Relaxed point defects in Li2HgSiTe2S2 (C2)

Each is one defect in a periodic cell, named by the atoms that it adds and removes. Nearby atoms may have rearranged, and its site needn't be the most stable one. Unless it was free, the lattice is the bulk crystal's, which may come from another functional.

Te in place of one Si atom (Hg6Li12S12Si5Te13, charge +1, atomic moments summing to 0.6 μB), relaxed in r2SCAN:
48
Lattice="-3.9354 8.8601 -5.3645 3.9354 8.8601 5.3645 5.0502 0 -10.3942" pbc="T T T"
S 1.802 10.437 -13.813
Li 2.83 5.727 -12.267
Li 2.711 11.822 -12.07
Te 0.966 7.37 -11.101
Hg 5.001 9.102 -10.4
Te 2.885 4.735 -9.622
Te 2.828 10.652 -9.609
Li 0.998 8.809 -8.757
S 5.494 7.332 -8.456
S -0.942 10.258 -8.532
S 5.509 13.198 -8.423
Te 3.791 0.237 -7.837
Si 3.787 6.274 -7.812
Si 3.802 12.113 -7.785
S 2.075 7.333 -7.173
S 2.085 13.185 -7.146
Li 0.129 5.886 -6.931
Li 6.581 8.78 -6.856
Li 0.148 11.741 -6.94
Te -1.789 7.669 -6.113
Te 4.689 4.753 -5.973
Te 4.768 10.632 -5.971
Hg 2.582 9.089 -5.217
Hg 2.497 14.875 -5.111
Hg 2.463 3.202 -5.047
Te 6.531 7.247 -4.578
Te 0.387 10.63 -4.46
Te 0.301 4.792 -4.396
Li -1.439 8.827 -3.639
Li 4.884 11.798 -3.495
Li 4.705 5.69 -3.266
S 2.985 7.36 -3.199
S 2.997 13.208 -3.127
Si 1.261 0.303 -2.587
Si 1.263 6.287 -2.597
Si 1.272 12.095 -2.607
S -0.452 13.206 -2.09
S -0.46 7.358 -1.997
S 5.816 10.414 -1.739
Li 3.972 8.829 -1.555
Te 2.237 4.792 -0.804
Te 2.152 10.646 -0.739
Hg 0.068 3.209 -0.114
Hg 0.004 14.866 -0.086
Te 4.304 7.683 0.929
Li 2.394 5.884 1.731
Li 2.393 11.748 1.761
S 3.469 10.258 3.363

Li in place of one S atom (Hg6Li13S11Si6Te12, charge +3), loosely relaxed in r2SCAN:
48
Lattice="-3.9354 8.8601 -5.3645 3.9354 8.8601 5.3645 5.0502 0 -10.3942" pbc="T T T"
Li 2.676 5.918 -12.202
Li 2.916 11.854 -11.958
Te 0.745 7.657 -11.319
Hg 5.059 9.117 -10.278
Hg 5.109 14.758 -10.288
Li 5.075 0.398 -10.205
Te 2.716 4.775 -9.584
Te 2.831 10.638 -9.562
Li 0.978 8.778 -8.767
S -0.918 10.254 -8.508
S 5.481 7.279 -8.363
S 5.531 13.209 -8.315
Si 3.741 6.239 -7.756
Si 3.773 12.147 -7.755
S 2.084 13.311 -7.213
S 2.029 7.318 -7.138
Li 0.295 11.703 -6.984
Li 6.512 8.925 -6.945
Li 0.133 5.857 -6.81
Te 4.701 4.611 -6.061
Te -1.837 7.694 -6.078
Te 4.687 10.66 -5.938
Hg 2.486 9.129 -5.227
Hg 2.349 14.8 -5.047
Hg 2.561 3.246 -4.936
Te 0.326 10.777 -4.39
Te 0.336 4.775 -4.288
Te 6.781 7.643 -4.337
Li -0.499 8.38 -3.822
Li 4.821 5.764 -3.535
Li 4.843 11.679 -3.428
S 3.034 7.399 -3.236
S 3.043 13.246 -3.084
Si 1.268 0.346 -2.602
Si 1.39 6.27 -2.533
Si 1.302 12.17 -2.514
Si 7.133 8.703 -2.165
S -0.401 13.335 -2.017
S -0.336 7.277 -1.809
S 5.921 10.272 -1.739
Li 3.894 8.856 -1.545
Te 2.424 4.768 -0.796
Te 2.169 10.708 -0.665
Hg -0.044 3.908 -0.234
Te 4.269 7.732 0.957
Li 2.399 5.908 1.756
Li 2.411 11.783 1.853
S 3.529 10.324 3.482

Li in place of one S atom (Hg6Li13S11Si6Te12, charge -1), relaxed in r2SCAN:
48
Lattice="-3.9354 8.8601 -5.3645 3.9354 8.8601 5.3645 5.0502 0 -10.3942" pbc="T T T"
Li 2.714 5.813 -12.044
Li 2.828 12.038 -11.92
Te 0.77 7.652 -11.398
Li 4.864 0.532 -10.263
Hg 4.987 14.936 -10.303
Te 2.917 10.607 -9.652
Te 3.065 4.577 -9.637
Hg 5.795 2.912 -9.037
Li 0.969 8.796 -8.927
S -0.979 10.218 -8.609
S 5.478 7.244 -8.376
S 5.551 13.232 -8.374
Si 3.815 0.372 -7.875
Si 3.721 6.14 -7.841
Si 3.837 12.109 -7.807
S 2.031 7.333 -7.294
S 2.108 13.184 -7.238
Li 0.093 11.794 -7.056
Li 0.077 5.949 -6.914
Li 6.544 8.767 -6.851
Te -1.849 7.813 -6.011
Te 4.737 10.633 -5.979
Te 4.593 4.699 -5.907
Hg 2.475 9.11 -5.357
Hg 2.374 3.024 -5.35
Hg 2.604 14.892 -5.189
Te 0.337 4.759 -4.492
Te 0.376 10.741 -4.467
Te 6.674 7.576 -4.294
Li -1.469 9.035 -3.494
Li 5.013 11.783 -3.442
Li 4.706 5.802 -3.342
S 2.938 7.467 -3.347
S 3.067 13.208 -3.124
Si 1.217 0.287 -2.672
Si 1.31 6.277 -2.691
Si 1.324 12.14 -2.573
S -0.469 7.333 -2.105
S -0.333 13.341 -2.008
S 5.871 10.142 -1.862
Li 3.96 8.73 -1.558
Te 2.229 4.809 -0.955
Te 2.149 10.611 -0.728
Hg 0.007 8.909 -0.01
Te 4.292 7.548 0.94
Li 2.308 5.726 1.635
Li 2.436 11.795 1.773
S 3.46 10.242 3.316

Li in place of one S atom (Hg6Li13S11Si6Te12, charge -3), loosely relaxed in r2SCAN:
48
Lattice="-3.9354 8.8601 -5.3645 3.9354 8.8601 5.3645 5.0502 0 -10.3942" pbc="T T T"
Li 2.243 11.502 -12.203
Li 2.574 5.831 -11.98
Hg 4.162 15.243 -11.387
Te 0.762 7.784 -11.131
Hg 4.962 9.043 -10.38
Te 3.193 4.448 -9.588
Te 2.832 10.637 -9.561
Li 0.968 8.832 -8.646
S -0.92 10.383 -8.532
S 5.477 7.309 -8.43
S 5.464 13.376 -8.437
Si 3.831 6.092 -7.862
Si 3.858 12.204 -7.824
Si 3.776 0.946 -7.274
S 2.087 7.156 -7.259
S 2.086 13.251 -7.239
Li 0.088 5.757 -6.966
Li 0.076 11.921 -6.942
Li 6.6 8.665 -6.765
Te -1.748 7.651 -6.253
Te 4.813 10.683 -6.026
Te 4.831 4.857 -5.845
Hg 2.761 8.886 -5.407
Li 8.865 8.87 -5.155
Hg 2.681 14.856 -5.177
Hg 2.573 3.479 -4.992
Te 0.569 10.414 -4.689
Te 0.268 4.839 -4.347
Li -1.356 8.811 -3.799
Te 6.71 8.322 -3.747
Li 5.047 11.731 -3.372
Li 5.094 6.108 -3.344
S 2.973 7.376 -3.204
S 2.957 13.06 -3.176
Si 1.332 0.305 -2.726
Si 1.233 11.869 -2.737
Si 1.246 6.304 -2.553
S -0.62 12.719 -2.34
S -0.528 7.394 -2.014
Li 4.142 8.838 -1.605
S 5.757 10.599 -1.336
Te 2.125 4.837 -0.771
Te 2.125 10.558 -0.758
Hg 0.903 2.328 0.768
Te 4.374 7.581 0.855
Li 2.42 5.828 1.753
Li 2.283 11.83 1.81
S 3.508 10.185 3.243

Li in place of one S atom (Hg6Li13S11Si6Te12, charge +2, atomic moments summing to 0.5 μB), loosely relaxed in r2SCAN:
48
Lattice="-3.9354 8.8601 -5.3645 3.9354 8.8601 5.3645 5.0502 0 -10.3942" pbc="T T T"
Li 2.639 5.935 -12.19
Li 2.855 11.823 -12.001
Te 0.766 7.71 -11.34
Hg 5.052 9.107 -10.276
Hg 4.967 14.843 -10.29
Li 5.006 0.38 -10.138
Te 2.738 4.77 -9.603
Te 2.835 10.645 -9.56
Li 0.982 8.774 -8.788
S -0.922 10.265 -8.507
S 5.484 7.285 -8.367
S 5.52 13.224 -8.342
Si 3.754 6.224 -7.766
Si 3.774 12.16 -7.755
S 2.042 7.312 -7.15
S 2.09 13.302 -7.179
Li 0.265 11.731 -6.979
Li 0.13 5.866 -6.785
Li 6.523 8.852 -6.845
Te 4.69 4.615 -6.043
Te -1.85 7.694 -6.031
Te 4.704 10.672 -5.942
Hg 2.527 9.102 -5.201
Hg 2.494 3.127 -5.141
Hg 2.523 14.933 -5.075
Te 0.369 10.769 -4.393
Te 0.354 4.718 -4.305
Te 6.704 7.634 -4.306
Li -0.668 8.48 -3.736
Li 4.832 5.742 -3.495
Li 4.855 11.72 -3.408
S 3.027 7.357 -3.224
S 3.031 13.271 -3.069
Si 1.289 0.343 -2.573
Si 1.37 6.232 -2.547
Si 1.31 12.172 -2.503
Si 7.496 9.08 -2.361
S -0.415 13.294 -1.983
S -0.352 7.246 -1.83
S 5.861 10.253 -1.764
Li 3.97 8.78 -1.524
Te 2.399 4.771 -0.765
Te 2.183 10.656 -0.692
Hg -0.061 3.758 -0.281
Te 4.288 7.711 1.006
Li 2.405 5.895 1.795
Li 2.371 11.756 1.827
S 3.52 10.311 3.495

Li in place of one S atom (Hg6Li13S11Si6Te12, charge -2, atomic moments summing to 0.6 μB), loosely relaxed in r2SCAN:
48
Lattice="-3.9354 8.8601 -5.3645 3.9354 8.8601 5.3645 5.0502 0 -10.3942" pbc="T T T"
Li 2.378 11.578 -12.245
Li 2.64 5.838 -12
Te 0.743 7.682 -11.203
Hg 4.516 14.902 -10.651
Li 4.958 0.285 -10.406
Hg 5.02 8.99 -10.34
Te 3.183 4.515 -9.61
Te 2.864 10.624 -9.62
Li 0.983 8.817 -8.757
S -0.944 10.311 -8.565
S 5.481 13.324 -8.405
S 5.51 7.301 -8.342
Si 3.805 6.113 -7.837
Si 3.827 12.169 -7.829
Si 3.86 0.73 -7.457
S 2.071 7.221 -7.269
S 2.068 13.223 -7.26
Li 0.05 11.88 -7.012
Li 0.082 5.847 -6.934
Li 6.572 8.786 -6.768
Te -1.85 7.675 -6.168
Te 4.763 10.695 -6.008
Te 4.746 4.764 -5.882
Hg 2.661 8.976 -5.411
Hg 2.458 3.276 -5.167
Hg 2.594 14.839 -5.183
Te 0.508 10.544 -4.633
Te 0.296 4.824 -4.38
Te 6.702 8.087 -3.978
Li -1.328 8.851 -3.742
Li 4.945 5.993 -3.388
Li 5.033 11.799 -3.407
S 2.972 7.437 -3.276
S 2.974 13.126 -3.139
Si 1.286 0.296 -2.705
Si 1.248 11.966 -2.681
Si 1.284 6.328 -2.608
S -0.567 12.918 -2.225
S -0.488 7.388 -2.025
S 5.816 10.384 -1.581
Li 4.019 8.792 -1.546
Te 2.234 4.915 -0.829
Te 2.124 10.592 -0.736
Hg 0.921 2.586 0.754
Te 4.301 7.577 0.91
Li 2.376 5.819 1.776
Li 2.332 11.83 1.792
S 3.494 10.225 3.264

Li in place of one Te atom (Hg6Li13S12Si6Te11, charge +1), relaxed in r2SCAN:
48
Lattice="-3.9354 8.8601 -5.3645 3.9354 8.8601 5.3645 5.0502 0 -10.3942" pbc="T T T"
S 1.525 10.43 -13.664
Li 2.727 5.907 -12.165
Li 3.213 11.469 -12.236
Te 0.796 7.684 -11.305
Hg 5.019 14.917 -10.263
Hg 5.084 9.024 -10.189
Te 2.839 10.755 -9.665
Te 2.889 4.832 -9.631
Li 1.165 8.797 -8.819
S -0.877 10.122 -8.369
S 5.537 7.332 -8.3
S 5.517 13.237 -8.321
Si 3.777 12.147 -7.77
Si 3.825 0.323 -7.72
Li 3.889 3.353 -7.523
Si 3.946 6.083 -7.486
S 2.12 7.298 -7.231
S 2.059 13.278 -7.229
Li 0.17 5.945 -6.993
Li 0.187 11.792 -6.88
Li 6.561 8.892 -6.786
Te -1.772 7.637 -5.997
Te 4.635 10.639 -5.944
Hg 2.418 8.987 -5.29
Hg 2.537 14.932 -5.187
Hg 2.003 2.743 -4.693
Te 0.362 4.838 -4.452
Te 0.337 10.688 -4.376
Te 6.816 7.784 -4.25
Li -1.569 8.876 -3.564
Li 4.972 5.907 -3.465
Li 4.928 11.844 -3.523
S 3.043 7.338 -3.212
S 3.017 13.274 -3.169
Si 1.319 6.288 -2.561
Si 1.287 12.198 -2.576
Si 1.261 0.205 -2.481
S -0.403 7.379 -2.008
S -0.42 13.342 -2.016
S 6.101 10.434 -1.776
Li 4.079 8.918 -1.627
Te 2.217 4.749 -0.782
Te 2.157 10.671 -0.754
Hg -0.095 3.281 -0.212
Te 4.334 7.731 0.922
Li 2.417 5.947 1.716
Li 2.392 11.8 1.737
S 3.504 10.268 3.338

Li in place of one Te atom (Hg6Li13S12Si6Te11, charge +3), loosely relaxed in r2SCAN:
48
Lattice="-3.9354 8.8601 -5.3645 3.9354 8.8601 5.3645 5.0502 0 -10.3942" pbc="T T T"
S 1.562 10.372 -13.685
Li 2.665 5.877 -12.31
Li 2.601 11.915 -12.082
Te 0.798 7.66 -11.382
Hg 5.133 14.914 -10.279
Te 2.917 4.544 -9.891
Te 2.854 10.575 -9.671
Li 1.02 8.686 -8.856
S -0.902 10.101 -8.468
S 5.572 13.1 -8.395
Si 3.619 6.141 -8.249
Si 3.811 0.334 -7.789
Si 3.853 12.016 -7.831
S 5.489 6.326 -7.463
S 2.149 7.172 -7.269
Li 0.103 5.837 -7.052
S 2.142 13.042 -7.148
Li 6.753 8.574 -6.906
Li 0.158 11.681 -6.943
Te -1.7 7.627 -6.045
Te 4.804 10.439 -6.036
Li 4.073 7.404 -5.724
Hg 2.537 14.963 -5.236
Hg 2.037 2.615 -4.963
Hg 2.507 9.616 -4.845
Te 0.421 4.738 -4.521
Te 6.868 7.666 -4.257
Te 0.157 10.75 -4.294
Li -1.657 8.785 -3.553
Li 4.876 11.745 -3.491
S 3.092 7.293 -3.339
S 2.989 13.247 -3.276
Li 5.115 5.915 -3.062
Si 1.36 6.204 -2.678
Si 1.263 12.243 -2.563
Si 1.281 0.157 -2.539
S -0.377 7.281 -2.072
S 6.002 10.294 -1.886
S -0.444 13.299 -1.909
Li 4.117 8.77 -1.633
Te 2.253 4.72 -0.859
Te 2.293 10.69 -0.852
Hg -0.061 9.325 -0.502
Hg 0.203 3 -0.121
Te 4.253 7.654 0.925
Li 2.493 5.72 1.687
Li 2.494 11.721 1.727
S 3.513 10.177 3.33

Li in place of one Te atom (Hg6Li13S12Si6Te11, charge -1), loosely relaxed in r2SCAN:
48
Lattice="-3.9354 8.8601 -5.3645 3.9354 8.8601 5.3645 5.0502 0 -10.3942" pbc="T T T"
S 1.491 10.375 -13.718
Li 2.753 5.889 -12.239
Li 3.148 11.414 -12.225
Te 0.782 7.672 -11.362
Hg 5.073 14.869 -10.266
Hg 5.042 9.076 -10.215
Te 2.86 4.781 -9.69
Te 2.788 10.714 -9.639
Li 0.985 8.789 -8.791
S -0.936 10.174 -8.403
S 5.522 7.358 -8.332
S 5.491 13.164 -8.314
Si 3.741 0.293 -7.796
Si 3.729 12.116 -7.753
Si 3.94 6.066 -7.573
Li 3.835 3.3 -7.463
S 2.084 7.243 -7.266
S 2.047 13.265 -7.167
Li 0.065 11.821 -6.972
Li 0.173 5.844 -6.829
Li 6.534 8.847 -6.758
Te -1.793 7.604 -6.039
Te 4.579 10.584 -5.937
Hg 2.381 8.894 -5.287
Hg 2.55 14.95 -5.152
Hg 3.411 3.871 -4.692
Te 0.337 10.682 -4.423
Te 0.316 4.794 -4.319
Te 6.78 7.648 -4.29
Li -1.574 8.849 -3.615
Li 4.866 5.81 -3.481
Li 4.925 11.775 -3.503
S 2.98 7.368 -3.157
S 3.011 13.247 -3.145
Si 1.208 6.31 -2.578
Si 1.279 12.153 -2.583
Si 1.294 0.262 -2.518
S -0.449 13.271 -2.024
S -0.457 7.473 -1.937
S 6.077 10.372 -1.824
Li 4.104 8.921 -1.574
Te 2.161 4.818 -0.74
Te 2.168 10.684 -0.734
Hg -0.085 3.242 -0.256
Te 4.322 7.705 0.942
Li 2.408 5.959 1.754
Li 2.443 11.788 1.777
S 3.458 10.216 3.359

Li in place of one Te atom (Hg6Li13S12Si6Te11, charge -3), loosely relaxed in r2SCAN:
48
Lattice="-3.9354 8.8601 -5.3645 3.9354 8.8601 5.3645 5.0502 0 -10.3942" pbc="T T T"
S 1.468 9.83 -13.942
Li 3.158 11.281 -12.623
Li 2.762 5.753 -12.062
Te 0.693 7.479 -11.398
Hg 4.946 9.07 -10.395
Te 2.79 10.847 -9.834
Te 2.719 4.933 -9.461
Li 0.918 8.926 -9.051
S -1.047 10.169 -8.604
Hg 5.313 3.89 -8.491
S 5.437 7.49 -8.455
S 5.54 13.155 -8.358
Si 3.784 12.079 -7.819
Si 3.754 6.381 -7.546
S 1.954 7.655 -7.318
Li 0.336 5.878 -7.122
Li -0.054 11.744 -7.075
S 2.054 13.099 -7.138
Li 6.594 8.797 -6.809
Te -1.766 7.53 -6.291
Li 5.42 4.955 -5.992
Te 4.664 10.598 -5.985
Hg 2.347 9.122 -5.3
Hg 2.49 14.836 -5.101
Hg 3.352 3.929 -4.739
Te 0.367 4.836 -4.551
Te 6.638 7.318 -4.394
Te 0.226 10.716 -4.428
Li -1.569 8.611 -3.826
Li 5.088 11.717 -3.463
S 2.885 7.481 -3.275
S 3.053 13.108 -3.193
Li 4.602 5.784 -3.043
Si 1.173 0.249 -2.669
Si 1.196 6.293 -2.692
Si 1.292 12.109 -2.586
Si 7.611 8.894 -2.525
S -0.529 7.395 -2.06
S 6.005 10.09 -1.962
S -0.397 13.245 -2.049
Li 4.015 8.831 -1.591
Te 2.055 4.766 -0.94
Te 2.144 10.635 -0.736
Hg 0.076 14.885 0.043
Te 4.224 7.565 0.86
Li 2.223 5.844 1.612
Li 2.588 11.791 1.768
S 3.45 10.193 3.323

Li in place of one Te atom (Hg6Li13S12Si6Te11, charge +2, atomic moments summing to 0.5 μB), loosely relaxed in r2SCAN:
48
Lattice="-3.9354 8.8601 -5.3645 3.9354 8.8601 5.3645 5.0502 0 -10.3942" pbc="T T T"
S 1.531 10.413 -13.658
Li 2.712 5.918 -12.219
Li 3.221 11.441 -12.19
Te 0.802 7.67 -11.296
Hg 5.075 9.137 -10.357
Hg 5.039 14.917 -10.265
Te 2.888 4.752 -9.677
Te 2.831 10.718 -9.619
Li 1.093 8.792 -8.813
S 5.55 7.362 -8.397
S -0.9 10.128 -8.364
S 5.526 13.222 -8.333
Si 3.816 6.303 -7.862
Si 3.794 12.144 -7.755
Si 3.825 0.298 -7.721
Li 3.86 3.264 -7.585
S 2.112 7.342 -7.174
S 2.07 13.236 -7.182
Li 0.147 5.943 -6.996
Li 0.181 11.771 -6.88
Li 6.567 8.862 -6.773
Te -1.772 7.643 -5.994
Te 4.694 10.648 -5.935
Hg 2.52 14.948 -5.184
Hg 2.507 9.113 -5.137
Hg 1.957 2.734 -4.676
Te 0.352 4.848 -4.445
Te 0.325 10.695 -4.362
Te 6.821 7.752 -4.245
Li -1.564 8.867 -3.561
Li 4.855 11.795 -3.458
Li 5.01 5.952 -3.297
S 3.045 7.339 -3.203
S 3.005 13.291 -3.173
Si 1.316 6.288 -2.562
Si 1.281 12.215 -2.575
Si 1.255 0.195 -2.476
S -0.409 7.375 -1.995
S -0.434 13.33 -1.986
S 6.102 10.408 -1.765
Li 4.093 8.893 -1.607
Te 2.24 4.764 -0.785
Te 2.217 10.705 -0.764
Hg 0.032 3.204 -0.214
Te 4.324 7.722 0.937
Li 2.442 5.913 1.723
Li 2.398 11.793 1.752
S 3.493 10.254 3.353

Li in place of one Te atom (Hg6Li13S12Si6Te11, charge -2, atomic moments summing to 0.5 μB), loosely relaxed in r2SCAN:
48
Lattice="-3.9354 8.8601 -5.3645 3.9354 8.8601 5.3645 5.0502 0 -10.3942" pbc="T T T"
S 1.426 10.134 -13.962
Li 2.764 11.454 -12.423
Li 2.721 5.802 -12.294
Te 0.757 7.561 -11.502
Te 2.992 4.694 -9.837
Te 2.896 10.601 -9.723
Li 2.108 13.333 -9.617
Li 0.859 8.824 -9.071
S -1.053 10.118 -8.659
S 5.454 7.462 -8.628
S 5.567 13.098 -8.472
Si 3.669 6.37 -8.177
Si 3.915 11.959 -7.809
S 1.982 7.461 -7.438
Li 0.187 5.847 -7.165
S 2.169 13.025 -7.207
Li -0.01 11.702 -7.149
Li 6.627 8.671 -6.858
Hg 4.919 4.692 -6.687
Te -1.834 7.512 -6.339
Te 4.804 10.52 -5.969
Hg 2.445 9.103 -5.439
Hg 2.56 14.924 -5.203
Te 0.382 4.83 -4.631
Te 0.267 10.633 -4.605
Hg 3.282 3.972 -4.385
Te 6.65 7.347 -4.351
Li -1.698 8.768 -3.9
Li 5.111 11.789 -3.501
S 2.864 7.521 -3.352
S 3.009 13.125 -3.339
Si 1.185 6.323 -2.782
Si 1.25 12.077 -2.774
Si 7.643 9.055 -2.571
Li 4.348 5.87 -2.48
S -0.549 7.432 -2.205
S -0.51 13.141 -2.222
S 5.984 10.16 -1.977
Li 4.01 8.894 -1.681
Te 2.073 4.767 -1.034
Te 2.191 10.727 -0.862
Hg 0.067 9.061 -0.264
Hg -0.039 14.83 -0.146
Te 4.215 7.534 0.748
Li 2.217 5.787 1.505
Li 2.619 11.798 1.726
Si 5.085 9.069 2.606
S 3.414 10.131 3.216

Li in place of one Hg atom (Hg5Li13S12Si6Te12, charge -1), loosely relaxed in r2SCAN:
48
Lattice="-3.9354 8.8601 -5.3645 3.9354 8.8601 5.3645 5.0502 0 -10.3942" pbc="T T T"
S 1.565 10.284 -13.742
Li 2.614 11.785 -12.151
Li 2.7 5.829 -12.087
Te 0.789 7.65 -11.323
Te 2.999 4.679 -9.627
Te 2.893 10.631 -9.647
Li 1 8.818 -8.829
S -0.95 10.245 -8.557
S 5.524 13.216 -8.369
S 5.511 7.33 -8.335
Si 3.819 0.31 -7.776
Si 3.769 6.201 -7.824
Si 3.805 12.104 -7.796
S 2.074 7.345 -7.215
S 2.074 13.198 -7.23
Li 0.15 5.88 -6.981
Li 0.058 11.827 -6.957
Li 6.621 8.843 -6.763
Te -1.766 7.677 -6.156
Te 4.692 4.76 -5.936
Te 4.704 10.64 -5.942
Hg 2.527 3.117 -5.198
Hg 2.526 9.025 -5.2
Hg 2.526 14.91 -5.198
Te 0.36 4.761 -4.464
Te 0.345 10.642 -4.456
Te 6.821 7.672 -4.244
Li -1.567 8.842 -3.633
Li 4.901 5.877 -3.419
Li 4.999 11.826 -3.442
S 2.978 7.343 -3.183
S 2.981 13.198 -3.169
Si 1.232 0.311 -2.622
Si 1.281 6.2 -2.574
Si 1.25 12.105 -2.601
S -0.459 7.33 -2.06
S -0.47 13.217 -2.03
S 6.002 10.246 -1.84
Li 4.054 8.815 -1.569
Te 2.059 4.682 -0.775
Te 2.162 10.628 -0.753
Li 0.004 2.833 -0.001
Hg 0.002 8.965 0
Hg 0.003 14.931 -0.001
Te 4.265 7.647 0.926
Li 2.351 5.83 1.687
Li 2.443 11.783 1.753
S 3.489 10.285 3.346

Li in place of one Si atom (Hg6Li13S12Si5Te12, charge -3), loosely relaxed in r2SCAN:
48
Lattice="-3.9354 8.8601 -5.3645 3.9354 8.8601 5.3645 5.0502 0 -10.3942" pbc="T T T"
S 1.926 10.262 -13.589
Li 2.58 5.884 -12.064
Li 2.676 11.819 -12.081
Te 0.851 7.691 -11.192
Hg 4.871 8.987 -10.386
Hg 4.902 15.067 -10.447
Hg 5.316 2.951 -10.001
Te 3.01 4.628 -9.663
Te 2.79 10.657 -9.563
Li 0.917 8.759 -8.765
S -0.983 10.304 -8.585
S 5.481 7.276 -8.392
S 5.501 13.259 -8.399
Li 3.789 0.436 -7.793
Si 3.789 6.13 -7.796
Si 3.789 12.168 -7.795
S 2.097 7.278 -7.198
S 2.078 13.26 -7.19
Li 0.136 11.792 -7.007
Li 0.141 5.85 -6.946
Li 6.658 8.761 -6.826
Te -1.739 7.661 -6.177
Te 4.784 10.658 -6.025
Te 4.564 4.627 -5.929
Hg 2.26 2.952 -5.588
Hg 2.706 8.988 -5.204
Hg 2.682 15.069 -5.146
Te 0.503 10.589 -4.51
Te 0.336 4.732 -4.42
Te 6.711 7.702 -4.394
Li -1.404 8.835 -3.705
Li 4.995 5.882 -3.527
Li 4.902 11.819 -3.509
S 2.997 7.293 -3.154
S 2.972 13.196 -3.134
Si 1.264 0.343 -2.598
Si 1.264 6.193 -2.599
Si 1.265 12.073 -2.599
S -0.444 13.193 -2.065
S -0.469 7.293 -2.043
S 5.653 10.262 -2.001
Li 3.933 8.836 -1.492
Te 2.193 4.732 -0.778
Te 2.027 10.589 -0.687
Te 4.274 7.658 0.978
Li 2.388 5.85 1.747
Li 2.393 11.792 1.809
S 3.51 10.304 3.388

Li in place of one Si atom (Hg6Li13S12Si5Te12, charge -2, atomic moments summing to 0.6 μB), relaxed in r2SCAN:
48
Lattice="-3.9354 8.8601 -5.3645 3.9354 8.8601 5.3645 5.0502 0 -10.3942" pbc="T T T"
S 1.857 10.246 -13.605
Li 2.651 5.835 -12.15
Li 2.686 11.801 -12.108
Te 0.901 7.587 -11.108
Hg 4.959 15.049 -10.479
Hg 4.882 9.024 -10.406
Te 2.98 4.667 -9.622
Te 2.787 10.669 -9.577
Li 0.932 8.786 -8.719
S -0.981 10.303 -8.592
S 5.483 7.311 -8.431
S 5.495 13.253 -8.42
Li 3.788 0.322 -7.795
Si 3.789 6.202 -7.795
Si 3.789 12.161 -7.795
S 2.095 7.312 -7.159
S 2.082 13.252 -7.172
Li 0.147 5.861 -6.952
Li 0.134 11.782 -6.999
Li 6.645 8.787 -6.871
Te -1.736 7.675 -6.167
Te 4.598 4.664 -5.968
Te 4.788 10.668 -6.012
Hg 2.248 2.967 -5.558
Hg 2.697 9.024 -5.184
Hg 2.618 15.049 -5.112
Te 6.675 7.588 -4.482
Te 0.484 10.602 -4.497
Te 0.342 4.737 -4.427
Li -1.423 8.851 -3.69
Li 4.892 11.802 -3.483
Li 4.926 5.834 -3.441
S 2.997 7.302 -3.15
S 2.976 13.2 -3.132
Si 1.262 0.346 -2.599
Si 1.263 6.206 -2.598
Si 1.263 12.084 -2.599
S -0.449 13.2 -2.065
S -0.47 7.303 -2.047
S 5.72 10.248 -1.986
Li 3.951 8.851 -1.507
Te 2.188 4.737 -0.77
Te 2.045 10.603 -0.701
Hg 0.278 2.967 0.362
Te 4.268 7.673 0.968
Li 2.381 5.862 1.755
Li 2.393 11.783 1.802
S 3.507 10.304 3.396

Hg in place of one S atom (Hg7Li12S11Si6Te12, charge +2), loosely relaxed in r2SCAN:
48
Lattice="-3.9354 8.8601 -5.3645 3.9354 8.8601 5.3645 5.0502 0 -10.3942" pbc="T T T"
Hg 1.423 9.804 -14.73
Li 2.653 5.844 -12.247
Li 2.833 11.788 -12.12
Te 0.784 7.678 -11.446
Hg 5.073 9.071 -10.324
Hg 4.97 14.826 -10.345
Te 2.746 4.741 -9.64
Te 2.841 10.618 -9.648
Li 0.991 8.756 -8.864
S -0.925 10.221 -8.539
S 5.48 7.267 -8.401
S 5.51 13.172 -8.402
Si 3.741 6.209 -7.811
Si 3.772 12.101 -7.809
S 2.03 7.301 -7.201
S 2.081 13.233 -7.218
Li 0.229 11.689 -6.991
Li 0.112 5.871 -6.823
Li 6.558 8.809 -6.846
Te 4.687 4.582 -6.109
Te -1.88 7.732 -6.019
Te 4.701 10.625 -5.984
Hg 2.534 9.047 -5.224
Hg 2.518 14.908 -5.175
Hg 2.533 3.116 -5.112
Te 0.356 4.694 -4.372
Te 6.619 7.506 -4.377
Te 0.368 10.708 -4.432
Li -1.004 8.644 -3.575
Li 4.781 5.655 -3.518
Li 4.821 11.711 -3.467
S 3.023 7.314 -3.252
S 3.012 13.279 -3.125
Si 1.256 0.332 -2.598
Si 1.335 6.214 -2.609
Si 1.299 12.156 -2.569
Si 7.42 8.927 -2.481
S -0.426 13.271 -2.042
S -0.386 7.217 -1.883
S 5.945 10.252 -1.872
Li 4.007 8.788 -1.597
Te 2.367 4.749 -0.817
Te 2.186 10.638 -0.761
Hg -0.043 3.689 -0.223
Te 4.302 7.699 0.952
Li 2.411 5.886 1.731
Li 2.383 11.728 1.766
S 3.493 10.291 3.436
